Relaxed structures: amorphous SiO2/HfO2 with an oxide layer of 75% In and 25% Sc

Each slab has the added oxide between SiO2 below and HfO2 above. Learned potentials melted, quenched and relaxed it. DFT then relaxed only its middle, for up to 12 steps.

A slab (Hf24In6O108Sc2Si24), relaxed in r2SCAN:
164
Lattice="10.5 0 0 0 10.5 0 0 0 29" pbc="T T F"
O 3.676 7.601 5.358
O 3.082 10.198 5.492
O 2.661 4.949 5.648
O 5.307 5.463 5.573
O 2.122 2.226 5.654
O 0.123 4.007 5.85
O 5.762 9.239 5.865
Si 3.829 6.07 5.955
Si 4.127 9.036 6.037
O 0.396 0.261 6.082
O 7.866 4.524 6.107
O 7.292 7.121 6.098
Si 1.979 0.696 6.23
O 8.884 2.026 6.208
Si 1.704 3.715 6.211
O 8.358 9.813 6.162
Si 9.169 3.607 6.532
Si 6.698 5.622 6.454
Si 7.172 8.71 6.531
Si 9.377 0.523 6.66
O 3.804 6.419 7.538
O 4.008 9.13 7.653
O 2.336 0.606 7.825
O 1.901 3.538 7.814
O 6.119 5.39 8.006
O 9.402 3.874 8.117
O 7.287 8.563 8.165
O 9.405 0.626 8.287
O 8.967 6.445 8.401
Si 3.455 10.267 8.649
Si 4.685 5.792 8.729
Si 9.754 5.168 9.022
O 0.86 5.498 9.074
Si 8.414 7.812 9.075
O 4.608 0.813 9.172
Si 2.058 4.353 9.193
O 9.767 8.707 9.224
O 3.631 4.707 9.318
Si 9.613 10.275 9.613
O 2.847 9.536 9.949
O 4.944 6.805 9.971
O 0.367 0.393 10.416
O 1.766 3.457 10.518
O 9.174 4.893 10.54
O 7.716 7.488 10.466
O 8.288 10.303 10.532
Si 4.9 1.414 10.656
O 5.35 2.823 10.979
Si 3.229 9.622 11.521
Si 4.701 6.876 11.577
O 4.302 0.344 11.695
Si 0.59 0.454 12.022
Si 7.588 7.441 12.046
O 3.907 8.239 11.976
Si 1.403 3.449 12.092
O 3.874 5.592 12.072
Si 9.28 4.941 12.173
Si 8.193 10.385 12.162
O 7.235 1.079 12.434
O 6.128 6.857 12.368
O 1.888 10.022 12.35
O 0.827 1.987 12.461
O 0.371 4.64 12.453
O 8.871 6.553 12.618
O 9.748 10.391 12.71
O 7.794 8.877 12.756
O 2.663 3.559 13.13
O 8.377 4.079 13.149
Si 3.908 4.627 13.376
O 5.274 3.956 13.831
Sc 6.824 2.389 13.918
O 1.146 7.717 13.905
Hf 9.529 7.564 14.649
O 3.215 0.41 14.74
O 3.534 5.533 14.694
O 8.744 2.009 14.792
O 6.211 0.957 14.94
O 0.511 0.478 15.024
O 10.192 5.745 15.074
In 1.854 9.355 15.06
In 2.262 2.08 15.317
In 8.994 4.124 15.366
In 1.773 6.344 15.35
O 7.803 7.605 15.57
Si 9.921 1.427 15.687
O 6.995 3.788 15.827
O 0.357 2.87 15.865
Sc 5.133 4.676 15.93
O 3.632 8.493 15.861
In 4.89 10.352 15.882
O 3.743 3.215 16.105
O 0.1 8.396 16.053
O 9.489 1.183 17.24
O 5.376 6.491 17.303
O 1.967 6.655 17.404
O 5.166 1.275 17.578
O 2.017 1.464 17.603
Hf 7.321 7.758 17.56
O 5.614 9.139 17.612
In 7.13 2.771 17.73
O 9.069 3.862 17.663
O 9.091 6.588 17.653
O 1.938 3.969 17.917
O 5.359 3.957 17.871
Hf 3.746 7.972 17.861
O 8.85 9.104 17.87
O 1.957 9.172 17.86
Hf 0.312 2.737 18.136
Hf 0.155 7.99 18.076
Hf 3.688 2.692 18.169
O 7.312 1.255 19.074
Hf 5.518 0.044 19.242
Hf 8.93 0.053 19.245
Hf 8.947 5.322 19.235
O 7.171 6.57 19.24
Hf 1.981 0.12 19.262
Hf 1.989 5.415 19.285
Hf 5.492 5.415 19.268
O 3.714 6.538 19.346
O 0.208 1.269 19.5
O 0.292 6.519 19.491
O 3.686 1.246 19.612
O 3.832 9.22 19.589
O 0.146 4.015 19.738
O 7.238 4.078 19.684
O 0.191 9.262 19.712
O 3.713 4.035 19.768
O 7.176 9.344 19.768
O 1.967 5.181 21.382
O 5.469 5.184 21.384
O 8.958 5.183 21.385
O 1.965 10.43 21.377
O 5.465 10.433 21.372
O 8.956 10.432 21.374
O 1.97 2.653 21.57
O 5.466 2.656 21.576
O 8.965 2.656 21.573
O 1.968 7.903 21.573
O 5.471 7.902 21.576
O 8.967 7.902 21.573
Hf 0.218 3.769 21.862
Hf 3.718 3.769 21.864
Hf 7.216 3.772 21.867
Hf 0.217 9.017 21.859
Hf 3.72 9.016 21.857
Hf 7.218 9.018 21.857
Hf 1.967 1.18 22.96
Hf 5.466 1.178 22.96
Hf 8.964 1.182 22.959
Hf 1.969 6.432 22.965
Hf 5.47 6.431 22.97
Hf 8.967 6.433 22.969
O 0.219 5.135 23.337
O 3.718 5.135 23.339
O 7.215 5.135 23.347
O 0.21 10.385 23.33
O 3.72 10.382 23.33
O 7.213 10.385 23.331
O 0.218 2.325 23.383
O 3.715 2.325 23.39
O 7.216 2.327 23.39
O 0.218 7.578 23.388
O 3.719 7.577 23.387
O 7.22 7.58 23.392

A slab (Hf24In6O108Sc2Si24), relaxed in r2SCAN:
164
Lattice="10.5 0 0 0 10.5 0 0 0 29" pbc="T T F"
O 2.317 4.683 5.235
O 4.77 3.497 5.429
O 10.159 4.002 5.398
O 4.715 6.122 5.506
O 7.372 3.883 5.787
Si 3.841 4.795 5.828
O 1.594 2.268 6.009
Si 1.159 3.825 6.024
O 6.919 7.622 6.04
O 6.469 1.469 6.261
Si 6.066 3.047 6.312
Si 8.874 3.632 6.349
O 2.811 0.039 6.381
O 8.157 9.908 6.382
Si 5.41 7.195 6.516
O 8.982 2.022 6.643
O 4.389 8.449 6.584
O 9.612 7.793 6.796
Si 7.846 0.887 6.938
Si 8.081 8.376 6.923
Si 2.26 1.358 7.158
Si 3.17 9.232 7.275
O 3.602 4.779 7.427
O 1.856 8.238 7.441
O 1.033 4.197 7.611
O 8.996 4.578 7.672
O 5.712 3.369 7.884
Si 0.318 7.854 7.917
O 3.384 2.216 7.97
O 5.585 6.609 8.031
O 1.217 0.791 8.261
Si 4.162 3.597 8.369
O 7.768 0.681 8.524
Si 10.361 4.846 8.525
O 7.567 8.204 8.483
O 0.245 6.421 8.691
O 3.718 9.927 8.651
O 10.392 9.069 8.893
Si 6.739 6.897 9.154
O 7.346 5.431 9.62
Si 1.481 1.083 9.89
O 4.007 4.014 9.889
Si 7.305 0.984 10.034
O 10.104 4.209 9.981
Si 4.25 10.288 10.119
O 5.701 0.521 10.191
O 1.532 2.646 10.225
O 7.481 2.61 10.387
Si 9.762 9.598 10.367
O 6.169 7.57 10.494
O 2.897 0.57 10.62
O 0.347 0.279 10.679
O 8.333 10.403 10.718
Si 7.309 4.232 10.783
Si 0.857 3.883 11.027
O 1.696 5.264 11.015
O 4.111 8.973 11.12
O 9.826 8.291 11.283
Si 4.32 4.597 11.369
O 4.136 6.227 11.488
O 5.904 4.34 11.553
Si 4.982 7.615 11.578
In 0.801 6.972 11.687
O 8.325 4.761 11.94
O 0.501 3.432 12.527
O 3.62 3.698 12.507
Sc 2.804 10.006 12.804
O 4.081 1.068 12.977
O 5.457 7.991 13.04
O 1.929 8.07 13.025
O 10.258 6.024 13.264
O 1.19 0.371 13.354
Si 8.792 5.314 13.362
Si 3.849 2.493 13.628
Hf 0.755 3.909 14.428
O 9.092 4.072 14.424
O 7.756 6.148 14.36
O 2.445 2.542 14.566
O 4.864 3.05 14.785
O 2.267 5.176 14.751
In 5.842 7.234 14.823
In 1.379 7.198 14.881
O 3.141 10.173 15.062
Hf 1.34 0.662 15.204
O 3.41 7.546 15.384
O 0.334 2.381 15.825
Sc 3.753 4.312 15.804
O 0.588 9.294 15.802
O 5.342 5.613 15.917
O 0.024 5.784 15.871
Si 3.81 8.99 15.933
O 5.457 9.052 15.978
Hf 8.531 5.145 16.147
O 8.412 6.713 17.281
O 7.194 4.104 17.466
O 3.499 9.082 17.546
O 1.738 0.691 17.556
O 9.64 4.038 17.606
O 1.798 4.132 17.632
O 7.043 0.547 17.674
O 9.768 0.697 17.726
In 5.982 2.374 17.745
O 1.379 7.609 17.823
Hf 0.455 9.474 17.796
Hf 0.42 2.401 17.926
O 4.445 3.803 17.864
In 5.742 5.696 17.948
In 0.381 5.823 17.993
O 4.551 0.982 18.227
O 6.265 7.7 18.169
Hf 5.611 9.579 18.174
O 9.336 9.06 18.93
O 4.003 6.104 18.96
Hf 2.972 0.47 19.237
Hf 8.364 0.584 19.202
Hf 2.962 4.294 19.228
Hf 8.067 7.48 19.176
Hf 2.919 7.749 19.229
Hf 8.386 4.091 19.317
O 9.583 2.394 19.53
O 9.422 5.892 19.524
O 1.979 2.366 19.601
O 1.577 9.455 19.649
O 6.993 2.396 19.668
O 6.901 5.667 19.738
O 6.995 9.492 19.75
O 1.709 5.849 19.763
O 4.229 9.324 19.754
O 2.857 0.616 21.365
O 8.108 0.609 21.373
O 2.855 4.117 21.369
O 8.106 4.114 21.372
O 2.851 7.625 21.367
O 8.103 7.613 21.371
O 0.331 0.617 21.56
O 5.583 0.615 21.566
O 0.33 4.117 21.561
O 5.582 4.116 21.566
O 0.327 7.618 21.561
O 5.578 7.616 21.563
Hf 1.447 9.367 21.849
Hf 1.448 2.367 21.85
Hf 6.698 2.365 21.859
Hf 1.444 5.869 21.852
Hf 6.695 5.867 21.857
Hf 6.696 9.365 21.856
Hf 4.11 0.614 22.951
Hf 9.365 0.613 22.952
Hf 4.111 4.115 22.953
Hf 9.362 4.114 22.954
Hf 4.107 7.617 22.951
Hf 9.36 7.615 22.953
O 2.819 2.368 23.322
O 8.071 2.367 23.328
O 2.815 5.871 23.323
O 8.069 5.867 23.327
O 2.818 9.372 23.323
O 8.069 9.365 23.329
O 0.011 2.364 23.374
O 5.259 2.365 23.379
O 0.009 5.866 23.376
O 5.256 5.866 23.379
O 0.011 9.366 23.376
O 5.258 9.364 23.379

A slab (Hf24In6O108Sc2Si24), relaxed in r2SCAN:
164
Lattice="10.5 0 0 0 10.5 0 0 0 29" pbc="T T F"
O 1.498 8.148 5.212
O 4.139 8.991 5.342
O 9.318 9.075 5.314
O 3.448 6.298 5.632
O 6.758 9.815 5.581
Si 2.994 7.885 5.815
Si 0.307 8.926 6.003
O 0.81 10.486 6.106
Si 8.231 9.89 6.24
Si 5.265 9.789 6.268
O 5.073 0.924 6.442
O 8.931 0.849 6.632
O 4.364 3.748 6.673
O 0.397 2.699 6.884
Si 3.603 5.219 6.893
Si 0.012 1.104 6.995
Si 4.455 2.186 7.279
O 2.082 4.79 7.323
O 2.825 8.132 7.423
O 10.45 8.149 7.422
O 2.952 1.601 7.478
O 5.263 8.869 7.645
O 8.076 9.159 7.673
Si 1.056 3.74 7.993
O 4.382 6.175 8.001
O 8.307 6.559 8.092
Si 4.171 7.804 8.281
Si 9.045 8.014 8.251
O 0.596 0.721 8.493
O 5.297 2.321 8.678
Si 2.056 1.378 8.811
O 6.665 4.502 8.793
O 10.365 4.466 8.8
O 1.783 2.925 9.26
Si 7.482 5.828 9.277
Si 6.032 3.322 9.712
O 2.94 0.506 9.798
O 3.762 8.003 9.823
O 9.299 8.293 9.83
O 6.45 6.843 10.002
Si 9.993 4.629 10.343
O 8.594 5.424 10.407
O 7.149 2.731 10.748
O 4.862 3.762 10.744
O 9.659 3.099 10.935
O 0.768 4.991 11.218
Si 2.887 0.53 11.422
Si 3.635 8.123 11.439
Si 9.26 8.3 11.46
Si 6.4 7.135 11.624
O 1.507 1.165 11.876
O 4.154 1.445 11.898
Si 8.328 2.867 11.872
In 1.244 3.127 11.892
O 3.061 9.541 11.929
O 10.396 7.274 11.975
O 7.824 7.778 12.001
O 5.159 8.104 11.958
Si 4.474 3.007 12.11
O 2.604 7.058 12.116
O 9.548 9.753 12.089
O 6.068 5.766 12.381
O 8.544 1.548 12.695
O 3.185 3.805 12.663
Si 1.188 7.14 12.945
O 8.346 4.09 12.987
O 5.678 2.97 13.258
Si 8.98 0.13 13.35
O 0.801 3.249 13.933
O 1.04 5.814 13.946
O 1.135 8.42 13.905
O 7.676 9.947 13.925
In 6.696 4.963 14.047
O 10.086 0.421 14.528
In 9.795 4.663 14.516
Hf 2.616 4.41 14.578
Si 5.408 2.491 14.845
O 3.819 2.631 15.041
O 3.79 5.92 14.988
O 8.161 5.792 15.341
O 4.771 9.229 15.348
O 5.787 1.105 15.54
Sc 0.498 2.086 15.621
O 6.254 3.631 15.606
Hf 0.713 9.339 15.552
O 1.809 0.572 15.666
O 6.542 7.752 15.656
In 6.967 9.782 15.767
In 3.766 0.359 15.907
O 9.421 3.296 16.031
Hf 4.39 7.442 16.135
O 1.858 3.722 16.234
O 9.443 8.753 16.225
O 2.429 8.402 16.383
Si 7.247 6.561 16.472
O 5.826 5.863 16.86
In 5.777 3.861 17.73
O 0.55 2.193 17.842
O 7.934 7.103 17.831
O 7.651 10.117 17.802
O 3.693 10.372 17.942
O 0.559 10.04 17.991
Sc 9.397 3.526 18.057
O 3.85 4.487 18.135
O 7.659 4.47 18.175
O 0.43 4.881 18.168
O 4.094 7.476 18.177
O 0.567 7.606 18.158
Hf 2.007 3.642 18.26
Hf 9.326 8.725 18.252
Hf 2.318 8.711 18.441
O 5.748 2.005 18.862
O 9.031 1.976 19.334
Hf 0.478 0.905 19.447
Hf 7.436 0.726 19.468
O 2.433 2.079 19.497
Hf 4.098 0.871 19.58
Hf 7.743 5.923 19.601
Hf 3.878 6 19.574
Hf 0.478 6.261 19.65
O 2.299 7.306 19.932
O 9.212 7.351 19.874
O 2.201 4.815 20.046
O 5.77 5.282 19.985
O 9.252 10.054 19.969
O 9.308 4.794 20.104
O 2.243 10.084 20.057
O 5.742 10.187 20.111
O 0.511 0.783 21.712
O 3.996 0.775 21.707
O 7.515 0.777 21.712
O 0.512 6.032 21.707
O 4.012 6.028 21.71
O 7.494 6.031 21.712
O 0.506 3.509 21.91
O 4.005 3.499 21.893
O 7.5 3.505 21.899
O 0.511 8.755 21.899
O 4.009 8.751 21.901
O 7.512 8.755 21.909
Hf 2.258 4.622 22.191
Hf 5.751 4.624 22.195
Hf 9.253 4.62 22.192
Hf 2.259 9.873 22.192
Hf 5.758 9.866 22.191
Hf 9.262 9.874 22.198
Hf 0.507 2.036 23.296
Hf 4.003 2.035 23.288
Hf 7.503 2.038 23.29
Hf 0.51 7.288 23.29
Hf 4.008 7.284 23.294
Hf 7.507 7.284 23.296
O 2.255 0.744 23.668
O 5.753 0.744 23.654
O 9.261 0.746 23.669
O 2.26 3.186 23.719
O 5.75 3.185 23.719
O 9.249 3.185 23.718
O 2.26 5.995 23.662
O 5.753 5.992 23.672
O 9.256 5.995 23.658
O 2.258 8.437 23.72
O 5.757 8.434 23.721
O 9.263 8.434 23.721

A slab (Hf24In6O108Sc2Si24), relaxed in r2SCAN:
164
Lattice="10.5 0 0 0 10.5 0 0 0 29" pbc="T T F"
O 9.98 6.447 5.176
O 8.835 9.25 5.196
O 1.002 4.284 5.522
O 8.344 1.584 5.603
Si 9.176 7.733 5.814
O 3.7 4.014 5.939
O 8.813 4.104 5.917
O 4.013 0.08 5.977
O 2.123 1.965 6.043
Si 10.143 5.045 6.016
O 7.734 7.048 6.006
O 5.351 8.254 5.97
Si 8.335 0.041 6.125
O 6.27 3.27 6.188
Si 2.203 3.553 6.348
Si 7.845 2.907 6.438
O 1.362 9.98 6.401
O 6.756 10.362 6.465
Si 2.582 0.539 6.63
O 5.545 5.747 6.557
Si 5.262 9.753 6.593
Si 6.294 7.138 6.687
Si 5.084 4.227 6.756
O 10.095 8.07 7.111
O 9.394 0.018 7.38
Si 0.196 9.522 7.466
O 10.331 5.324 7.618
O 1.98 3.914 7.936
O 7.871 2.614 8.053
O 2.798 0.661 8.229
O 6.611 7.559 8.235
O 4.989 9.603 8.181
O 4.756 4.007 8.325
Si 0.583 4.335 8.665
O 10.26 2.956 8.838
O 0.914 9.46 8.915
O 4.304 6.753 8.999
Si 5.269 8.125 8.983
Si 8.73 2.692 9.394
Si 4.711 5.21 9.508
Si 2.116 10.451 9.555
O 1.041 5.115 9.971
O 6.221 5.438 10.133
O 8.381 1.3 10.167
O 8.247 3.861 10.428
O 2.804 9.265 10.448
O 5.589 8.473 10.498
O 2.095 1.238 10.553
O 3.725 4.501 10.561
In 3.747 2.47 10.819
O 5.708 1.666 10.933
O 8.209 7.857 11.013
Si 7.165 1.097 11.238
Si 7.122 4.709 11.271
Si 1.373 5.703 11.435
Si 6.795 8.529 11.543
O 2.409 6.952 11.623
O 10.442 6.405 11.75
O 7.11 10.085 11.758
Si 2.399 8.567 11.866
Si 8.992 6.904 12.057
O 6.084 4.073 12.284
O 8.03 5.627 12.328
O 0.86 8.969 12.397
O 1.661 4.499 12.464
O 7.767 1.863 12.607
O 6.369 7.781 12.895
O 3.633 2.227 12.964
O 3.388 9.157 12.986
O 10.418 2.291 13.201
O 9.343 10.388 13.43
Si 9.093 1.474 13.505
O 9.153 7.79 13.475
Si 10.243 9.057 13.541
In 5.683 2.694 13.62
Hf 1.725 3.063 13.798
Sc 3.788 0.23 14.028
Sc 6.986 7.212 14.593
O 5.671 0.98 14.761
O 2.214 1.28 14.842
O 8.435 1.865 14.999
O 0.383 9.034 15.04
O 2.887 4.216 15.13
O 0.254 3.918 15.292
In 8.57 3.848 15.414
O 6.028 3.876 15.37
O 6.606 8.973 15.453
O 8.253 5.804 15.691
O 5.212 6.628 15.758
O 3.898 9.797 15.927
Hf 7.051 0.466 16.211
Hf 4.49 4.784 16.235
O 8.805 10.106 16.38
Si 10.257 9.471 16.463
Hf 5.125 8.443 16.715
In 2.691 0.815 16.761
Hf 1.454 4.305 16.813
O 2.775 5.87 17.095
O 0.685 0.127 17.197
O 2.99 2.956 17.293
O 10.233 8.141 17.433
O 7.232 2.085 17.516
In 8.726 6.315 17.67
O 7 7.417 17.818
O 0.233 2.802 17.933
O 6.209 9.891 17.948
O 0.113 5.456 17.983
O 3.66 8.108 18.142
O 4.688 4.674 18.435
O 3.599 0.86 18.64
Hf 3.326 6.227 18.942
O 8.4 4.581 18.96
Hf 0.101 0.938 19.055
Hf 7.231 2.988 19.226
Hf 3.508 2.899 19.258
O 2.082 4.566 19.336
Hf 7.092 8.637 19.337
O 9.221 9.976 19.312
Hf 10.478 4.022 19.449
Hf 0.092 8.379 19.433
In 3.444 9.558 19.603
O 1.369 9.95 19.61
O 9.023 2.22 19.895
O 5.392 2.378 19.926
O 1.8 7.291 19.931
O 8.819 7.415 19.872
O 1.611 2.151 19.965
O 5.392 7.696 19.982
O 0.074 3.469 21.547
O 3.572 3.468 21.55
O 7.077 3.472 21.553
O 0.078 8.719 21.559
O 3.587 8.722 21.558
O 7.083 8.723 21.563
O 0.079 0.945 21.741
O 3.578 0.946 21.748
O 0.079 6.198 21.746
O 3.578 6.198 21.745
O 7.079 0.949 21.754
O 7.078 6.199 21.752
Hf 1.827 2.063 22.032
Hf 5.327 2.064 22.039
Hf 8.83 2.064 22.035
Hf 1.829 7.314 22.04
Hf 5.33 7.315 22.044
Hf 8.83 7.318 22.045
Hf 0.076 4.728 23.13
Hf 3.575 4.728 23.132
Hf 7.077 4.729 23.137
Hf 0.081 9.982 23.137
Hf 3.58 9.98 23.139
Hf 7.08 9.981 23.144
O 1.825 3.439 23.5
O 5.326 3.438 23.506
O 8.827 3.44 23.504
O 1.832 8.69 23.509
O 5.33 8.691 23.514
O 8.83 8.691 23.517
O 1.827 0.632 23.563
O 5.327 0.631 23.568
O 8.833 0.632 23.565
O 1.827 5.878 23.561
O 5.324 5.878 23.567
O 8.829 5.879 23.565

A slab (Hf24In6O108Sc2Si24), relaxed in r2SCAN:
164
Lattice="10.5 0 0 0 10.5 0 0 0 29" pbc="T T F"
O 6.786 10.088 5.266
O 1.712 0.873 5.395
O 9.535 0.22 5.472
O 4.285 0.281 5.46
O 4.627 8.132 5.526
O 7.779 2.079 5.826
O 3.583 2.873 5.818
O 4.343 5.45 5.773
O 2.183 6.984 5.841
Si 5.308 9.598 5.877
Si 8.001 0.454 6.004
Si 3.167 1.306 6.027
Si 0.483 0.132 6.206
Si 3.774 6.914 6.237
O 9.868 6.897 6.151
O 8.024 4.979 6.417
O 0.832 9.074 6.48
Si 4.42 4.039 6.601
Si 0.841 7.464 6.629
Si 7.532 3.424 6.75
O 5.934 3.531 6.808
Si 8.569 6.41 7.04
O 7.524 7.674 7.282
O 5.565 9.463 7.474
O 7.997 10.326 7.534
O 3.092 1.121 7.632
O 0.487 0.898 7.653
O 3.866 6.94 7.882
Si 7.041 9.083 8.036
O 8.294 2.97 8.101
O 3.903 4.361 8.115
O 1.005 6.893 8.153
Si 1.804 0.98 8.598
O 9.058 6.115 8.55
Si 3.947 5.738 8.989
Si 10.465 6.446 9.321
O 1.685 2.316 9.563
Si 8.151 2.371 9.636
O 6.987 8.793 9.576
O 2.049 10.248 9.62
O 6.586 1.945 9.927
O 5.303 5.755 9.922
O 8.962 0.99 10.039
O 2.718 5.99 10.015
O 0.261 5.019 10.067
O 4.338 0.643 10.299
O 10.45 7.608 10.41
O 8.596 3.553 10.641
Si 2.954 0.068 10.922
Si 5.685 1.158 10.999
Si 1.813 2.72 11.135
Si 7.054 8.804 11.155
Si 9.86 4.363 11.272
O 2.948 3.889 11.434
Si 9.24 0.236 11.479
Si 5.592 6.01 11.513
Si 2.767 5.513 11.553
O 8.571 9.129 11.634
O 6.291 10.198 11.581
O 6.47 7.395 11.698
O 0.26 0.056 11.792
O 0.423 3.201 11.812
O 2.428 1.365 11.85
O 2.982 9.394 12.013
O 4.066 6.452 12.095
O 9.367 5.494 12.307
O 5.508 1.887 12.425
O 5.933 4.767 12.43
In 10.145 7.424 12.387
O 8.389 1.008 12.605
O 1.602 5.838 12.636
Sc 1.452 10.404 13.391
In 4.049 8.278 13.479
Hf 6.859 0.497 13.709
Hf 5.046 3.45 13.838
O 0.235 8.783 13.819
O 5.847 9.145 13.898
O 3.313 4.502 14.174
Si 2.049 5.521 14.28
O 2.693 6.999 14.548
O 6.951 2.31 14.586
O 2.968 9.633 14.729
O 1.447 1.292 14.842
O 4.23 1.975 14.816
O 7.975 10.172 15.089
O 0.753 5.158 15.176
O 6.048 4.273 15.502
O 8.461 7.475 15.486
O 8.846 3.947 15.642
In 9.769 9.224 15.647
Si 7.373 3.297 15.809
Hf 3.213 0.764 15.946
In 6.597 8.675 15.897
O 4.948 7.413 16.092
Sc 0.307 2.398 16.23
Hf 9.393 5.908 16.264
In 2.857 8.036 16.328
O 5.176 10.49 16.402
O 0.424 7.611 16.543
O 10.264 0.507 16.753
In 5.321 5.561 16.97
O 7.476 5.739 17.203
O 7.314 2.481 17.253
O 2.111 1.968 17.377
O 2.406 9.748 17.386
O 2.551 6.469 17.674
O 7.427 9.592 17.742
Hf 6.251 0.836 17.834
O 10.102 3.065 17.994
O 4.154 4.294 18.169
O 9.665 6.058 18.34
Hf 1.015 0.29 18.434
Hf 0.787 7.215 18.506
O 4.729 1.565 18.723
O 10.435 8.996 18.828
O 5.538 6.377 18.984
Hf 3.188 2.693 19.142
Hf 7.601 6.074 19.168
Hf 8.777 2.556 19.311
Hf 3.566 5.976 19.409
Hf 8.607 9.685 19.408
O 9.869 0.852 19.544
O 7.386 0.929 19.66
O 2.129 1.091 19.847
O 7.633 4.207 19.826
O 2.313 4.429 19.885
O 2.217 7.552 19.876
O 7.738 7.926 19.882
O 3.523 2.621 21.503
O 8.774 2.617 21.5
O 3.523 6.12 21.502
O 8.772 6.116 21.5
O 3.523 9.618 21.503
O 8.772 9.616 21.501
O 0.994 2.617 21.699
O 6.245 2.617 21.697
O 0.995 6.119 21.697
O 6.244 6.117 21.696
O 0.995 9.619 21.698
O 6.244 9.617 21.696
Hf 2.107 0.868 21.986
Hf 7.357 0.867 21.982
Hf 2.108 4.37 21.986
Hf 7.358 4.367 21.983
Hf 2.109 7.869 21.985
Hf 7.357 7.868 21.983
Hf 4.772 2.617 23.088
Hf 10.02 2.617 23.086
Hf 4.771 6.116 23.086
Hf 10.02 6.116 23.086
Hf 4.771 9.616 23.087
Hf 10.021 9.616 23.087
O 0.666 0.867 23.51
O 3.474 0.87 23.461
O 5.916 0.867 23.509
O 8.723 0.87 23.458
O 0.664 4.367 23.508
O 3.474 4.374 23.462
O 5.916 4.366 23.508
O 8.724 4.369 23.459
O 0.666 7.867 23.51
O 3.474 7.87 23.461
O 5.917 7.866 23.506
O 8.723 7.868 23.458

A slab (Hf24In6O108Sc2Si24), relaxed in r2SCAN:
164
Lattice="10.5 0 0 0 10.5 0 0 0 29" pbc="T T F"
O 10.209 9.089 5.332
O 7.659 10.104 5.322
O 9.969 1.146 5.42
O 5.818 1.536 5.437
O 5.078 9.391 5.397
O 4.571 6.675 5.513
O 2.568 8.235 5.532
O 1.618 2.688 5.683
Si 6.171 0 5.898
O 4.926 4.071 5.884
O 2.42 5.132 5.924
Si 9.177 10.267 5.853
Si 4.148 8.184 5.987
Si 1.2 8.951 6.046
O 7.561 3.459 6.072
O 1.77 10.483 6.058
Si 0.911 1.338 6.189
Si 6.017 2.934 6.276
Si 4.015 5.354 6.301
Si 1.333 4.062 6.517
O 10.188 4.301 6.524
Si 8.727 3.839 7.161
O 0.701 8.116 7.35
O 6.209 0.022 7.528
O 9.097 10.41 7.492
O 4.386 8.223 7.609
O 0.667 1.459 7.788
O 5.759 2.565 7.847
O 4.184 5.686 7.91
O 1.819 3.884 8.039
O 8.077 5.046 8.022
O 8.884 2.545 8.134
Si 9.695 1.157 8.378
Si 5.887 1.155 8.638
Si 4.749 7.035 8.669
O 6.361 6.863 8.88
Si 0.97 7.788 8.885
O 1.93 6.541 8.993
O 4.419 0.558 9.178
Si 7.221 5.548 9.307
Si 1.828 3.406 9.564
O 1.971 9.406 9.564
O 2.318 1.872 9.813
Si 2.976 0.366 9.914
O 9.777 0.786 9.947
O 6.834 1.539 9.868
O 0.254 3.537 9.911
O 6.363 4.304 9.914
O 10.269 7.534 9.912
O 4.12 6.948 10.156
O 2.681 4.519 10.438
O 8.2 6.113 10.439
Si 2.702 6.153 10.407
Si 6.819 2.954 10.747
O 8.353 3.305 11.113
Si 9.573 6.584 11.104
Si 9.915 3.612 11.285
O 3.233 0.102 11.507
Si 9.835 0.833 11.593
O 1.982 6.913 11.617
O 10.161 5.164 11.747
In 1.915 8.933 11.889
O 5.852 2.681 11.975
O 10.442 2.3 12.118
O 0.271 10.123 12.191
O 8.461 0.467 12.328
O 9.365 7.543 12.353
In 4.723 1.292 12.877
Sc 9.067 9.401 13.42
O 4.891 9.795 13.461
O 3.468 2.793 13.636
O 7.327 8.315 13.809
O 2.286 8.784 13.975
In 8.643 6.717 14.22
O 4.174 5.516 14.383
Si 3.66 9.427 14.461
Si 4.07 3.934 14.642
O 10.053 8.105 14.802
O 5.986 1.048 14.892
O 8.521 4.918 14.984
O 3.267 0.391 15.171
O 5.607 3.583 15.163
Hf 6.44 9.448 15.201
O 8.303 10.239 15.302
In 1.732 2.008 15.424
O 0.491 0.296 15.523
O 4.486 8.436 15.451
Sc 0.99 8.851 15.844
Si 6.166 2.271 15.918
O 2.998 3.646 15.883
In 5.149 6.491 15.901
O 10.264 2.708 15.991
O 6.94 7.541 16.328
Hf 9.319 0.943 16.458
O 7.692 2.39 16.519
Hf 8.961 4.181 16.736
In 3.885 0.381 17.179
O 5.855 9.937 17.169
O 5.198 2.124 17.262
O 9.85 5.919 17.271
O 2.535 9.256 17.28
O 4.674 5.332 17.534
O 10.457 8.652 17.536
O 2.172 2.003 17.693
O 7.411 5.213 17.771
O 1.914 5.532 17.792
Hf 3.076 4.014 17.945
Hf 8.307 7.094 17.901
O 9.753 0.767 18.413
O 8.108 9.056 18.52
O 9.997 3.665 18.596
O 4.516 7.915 18.895
Hf 6.108 9.164 19.034
Hf 0.445 5.576 19.074
Hf 0.686 2.041 19.153
Hf 5.903 5.241 19.151
Hf 2.873 8.877 19.169
O 4.326 0.159 19.262
Hf 5.646 1.972 19.336
Hf 10.011 9.193 19.3
O 4.43 3.656 19.416
O 9.6 7.146 19.531
O 6.858 7.09 19.557
O 1.43 0.043 19.708
O 6.92 3.548 19.707
O 1.747 3.767 19.703
O 1.711 7.362 19.738
O 6.906 0.436 19.771
O 0.417 1.974 21.341
O 5.667 1.976 21.346
O 0.422 5.477 21.344
O 5.67 5.475 21.345
O 0.42 8.979 21.344
O 5.67 8.978 21.346
O 2.945 1.976 21.543
O 8.196 1.975 21.541
O 2.949 5.474 21.542
O 8.198 5.475 21.539
O 2.948 8.976 21.542
O 8.197 8.976 21.548
Hf 1.835 0.225 21.827
Hf 7.085 0.225 21.831
Hf 1.835 3.725 21.828
Hf 7.084 3.725 21.828
Hf 1.837 7.225 21.828
Hf 7.086 7.225 21.83
Hf 4.42 1.975 22.933
Hf 9.672 1.974 22.929
Hf 4.422 5.474 22.931
Hf 9.671 5.474 22.929
Hf 4.422 8.976 22.931
Hf 9.674 8.974 22.932
O 0.47 0.226 23.301
O 5.718 0.227 23.303
O 0.467 3.725 23.299
O 5.718 3.724 23.302
O 0.469 7.227 23.3
O 5.719 7.223 23.302
O 3.277 0.226 23.354
O 8.528 0.227 23.357
O 3.276 3.726 23.357
O 8.526 3.725 23.352
O 3.278 7.226 23.354
O 8.528 7.223 23.356
